Relaxed structures from a DFT study of Si(nPr)Cl3 adsorbed on bare θ-TaN(0001), ending in Ta

They can include metastable forms and reference structures, such as a clean host or a free molecule. Learned potentials proposed many of the starting structures, and made any amorphous part.

A slab (C3Cl3H7N36SiTa48), relaxed in rev-vdW-DF2 with the first 36 atoms held:
98
Lattice="10.1844 0 0 -5.0922 8.8199 0 0 0 30.102" pbc="T T F"
Ta 0 0 5.017
Ta 5.092 0 5.017
Ta 2.546 1.47 5.017
Ta 7.638 1.47 5.017
Ta 0 2.94 5.017
Ta 5.092 2.94 5.017
Ta -2.546 4.41 5.017
Ta 2.546 4.41 5.017
Ta 0 5.88 5.017
Ta 5.092 5.88 5.017
Ta -2.546 7.35 5.017
Ta 2.546 7.35 5.017
N 3.394 0 6.462
N 8.487 0 6.462
N 0.849 1.47 6.462
N 5.941 1.47 6.462
N -1.698 2.94 6.462
N 3.395 2.94 6.462
N 0.849 4.41 6.462
N 5.941 4.41 6.462
N -1.698 5.88 6.462
N 3.394 5.88 6.462
N -4.243 7.35 6.462
N 0.849 7.35 6.462
Ta 0 0 7.907
Ta 5.092 0 7.907
Ta 2.546 1.47 7.907
Ta 7.638 1.47 7.907
Ta 0 2.94 7.907
Ta 5.092 2.94 7.907
Ta -2.546 4.41 7.907
Ta 2.546 4.41 7.907
Ta 0 5.88 7.907
Ta 5.092 5.88 7.907
Ta -2.546 7.35 7.907
Ta 2.546 7.35 7.907
N 8.493 0.003 9.356
N 0.848 1.467 9.363
N 5.941 1.467 9.357
N -1.696 2.939 9.353
N 3.392 2.934 9.354
N 0.846 4.408 9.353
N 5.939 4.41 9.351
N -1.701 5.883 9.361
N 3.396 5.88 9.351
N -4.242 7.354 9.364
N 0.849 7.352 9.352
N -1.7 8.818 9.358
Ta 0.007 0.002 10.822
Ta 5.091 0.002 10.803
Ta 2.544 1.464 10.812
Ta 7.642 1.472 10.801
Ta 0.001 2.936 10.808
Ta 5.088 2.933 10.796
Ta 2.541 4.405 10.792
Ta 7.631 4.411 10.8
Ta -0.002 5.885 10.799
Ta 5.087 5.884 10.799
Ta -2.548 7.347 10.826
Ta 2.552 7.354 10.792
N 8.492 0.002 12.231
N -1.688 2.929 12.213
N 3.392 2.938 12.216
N 0.852 4.404 12.216
N 5.9 4.407 12.197
N 3.394 5.877 12.209
N 0.872 7.376 12.197
N -1.698 8.815 12.247
N 0.849 1.48 12.275
N 5.938 1.46 12.251
N -1.695 5.87 12.253
N -4.242 7.349 12.272
Ta 7.585 4.351 13.643
Ta 10.146 0.012 13.737
Ta 2.574 1.486 13.689
Ta 7.658 1.451 13.68
Ta -0.048 3.031 13.699
Ta 5.051 2.97 13.683
Ta 2.578 4.442 13.66
Ta 5.082 5.812 13.681
Ta 0.091 5.912 13.675
Ta -2.488 7.323 13.747
Ta 2.552 7.338 13.657
Ta -0.036 8.758 13.69
Cl 5.948 1.45 15.517
Cl 0.874 1.609 15.534
Cl 5.88 7.262 15.546
Si -1.311 5.253 15.594
H 6.661 4.276 17.422
C -1.571 5.21 17.474
H 7.991 3.141 17.618
H -1.927 6.216 17.761
C 7.626 4.132 17.939
H -0.587 5.081 17.957
C 7.416 4.142 19.453
H 6.707 3.361 19.763
H 7.018 5.112 19.789
H -1.821 3.969 19.986

A slab (C3Cl3H7N36SiTa48), relaxed in vdW-DF2 with the first 36 atoms held:
98
Lattice="10.427 0 0 -5.2135 9.03 0 0 0 30.819" pbc="T T F"
Ta 0 0 5.137
Ta 5.214 0 5.137
Ta 2.606 1.505 5.137
Ta 7.82 1.505 5.137
Ta 0 3.01 5.137
Ta 5.214 3.01 5.137
Ta -2.606 4.515 5.137
Ta 2.606 4.515 5.137
Ta 0 6.02 5.137
Ta 5.213 6.02 5.137
Ta -2.606 7.525 5.137
Ta 2.606 7.525 5.137
N 3.475 0 6.616
N 8.689 0 6.616
N 0.869 1.505 6.616
N 6.083 1.505 6.616
N -1.738 3.01 6.616
N 3.475 3.01 6.616
N 0.869 4.515 6.616
N 6.083 4.515 6.616
N -1.738 6.02 6.616
N 3.475 6.02 6.616
N -4.345 7.525 6.616
N 0.869 7.525 6.616
Ta 0 0 8.095
Ta 5.214 0 8.095
Ta 2.606 1.505 8.095
Ta 7.82 1.505 8.095
Ta 0 3.01 8.095
Ta 5.214 3.01 8.095
Ta -2.606 4.515 8.095
Ta 2.606 4.515 8.095
Ta 0 6.02 8.095
Ta 5.213 6.02 8.095
Ta -2.606 7.525 8.095
Ta 2.606 7.525 8.095
N 8.695 0.003 9.578
N 0.869 1.502 9.587
N 6.083 1.503 9.58
N -1.736 3.009 9.576
N 3.473 3.004 9.576
N 0.865 4.513 9.576
N 6.081 4.515 9.573
N -1.742 6.023 9.584
N 3.476 6.02 9.572
N -4.343 7.528 9.587
N 0.869 7.527 9.575
N -1.741 9.029 9.581
Ta 2.6 4.508 11.048
Ta 2.613 7.529 11.048
Ta 0.008 0.002 11.082
Ta 5.215 0.003 11.061
Ta 2.605 1.498 11.071
Ta 7.826 1.508 11.059
Ta 0.002 3.006 11.068
Ta 5.21 3.002 11.054
Ta 7.812 4.517 11.059
Ta -0.004 6.025 11.058
Ta 5.208 6.024 11.057
Ta -2.609 7.521 11.086
N 8.699 0.005 12.517
N 6.083 1.495 12.539
N -1.726 3.002 12.499
N 3.476 3.004 12.5
N 0.865 4.511 12.504
N 6.036 4.513 12.482
N -1.737 6.013 12.541
N 3.474 6.013 12.488
N 0.89 7.55 12.48
N -1.734 9.022 12.535
N 0.871 1.511 12.569
N 6.08 7.523 12.565
Ta 2.643 1.519 14.024
Ta 7.849 1.481 14.01
Ta 5.165 3.049 14.014
Ta -0.049 3.105 14.032
Ta 7.765 4.448 13.984
Ta 2.644 4.552 13.983
Ta 5.198 5.938 14.013
Ta 0.099 6.054 14.015
Ta 2.609 7.51 13.981
Ta -0.04 8.963 14.021
Ta 10.376 0.007 14.074
Ta -2.532 7.5 14.081
Cl 6.096 1.486 15.917
Cl 0.905 1.656 15.941
Si -1.323 5.308 15.945
Cl 6.023 7.422 15.947
C -1.457 5.264 17.86
H 7.2 4.011 17.989
H -1.723 3.116 18.078
H -1.963 6.19 18.16
H -0.445 5.31 18.277
C -2.218 4.035 18.414
C -2.303 4.038 19.954
H 7.584 3.161 20.319
H -2.824 4.929 20.314
H -1.306 4.03 20.402
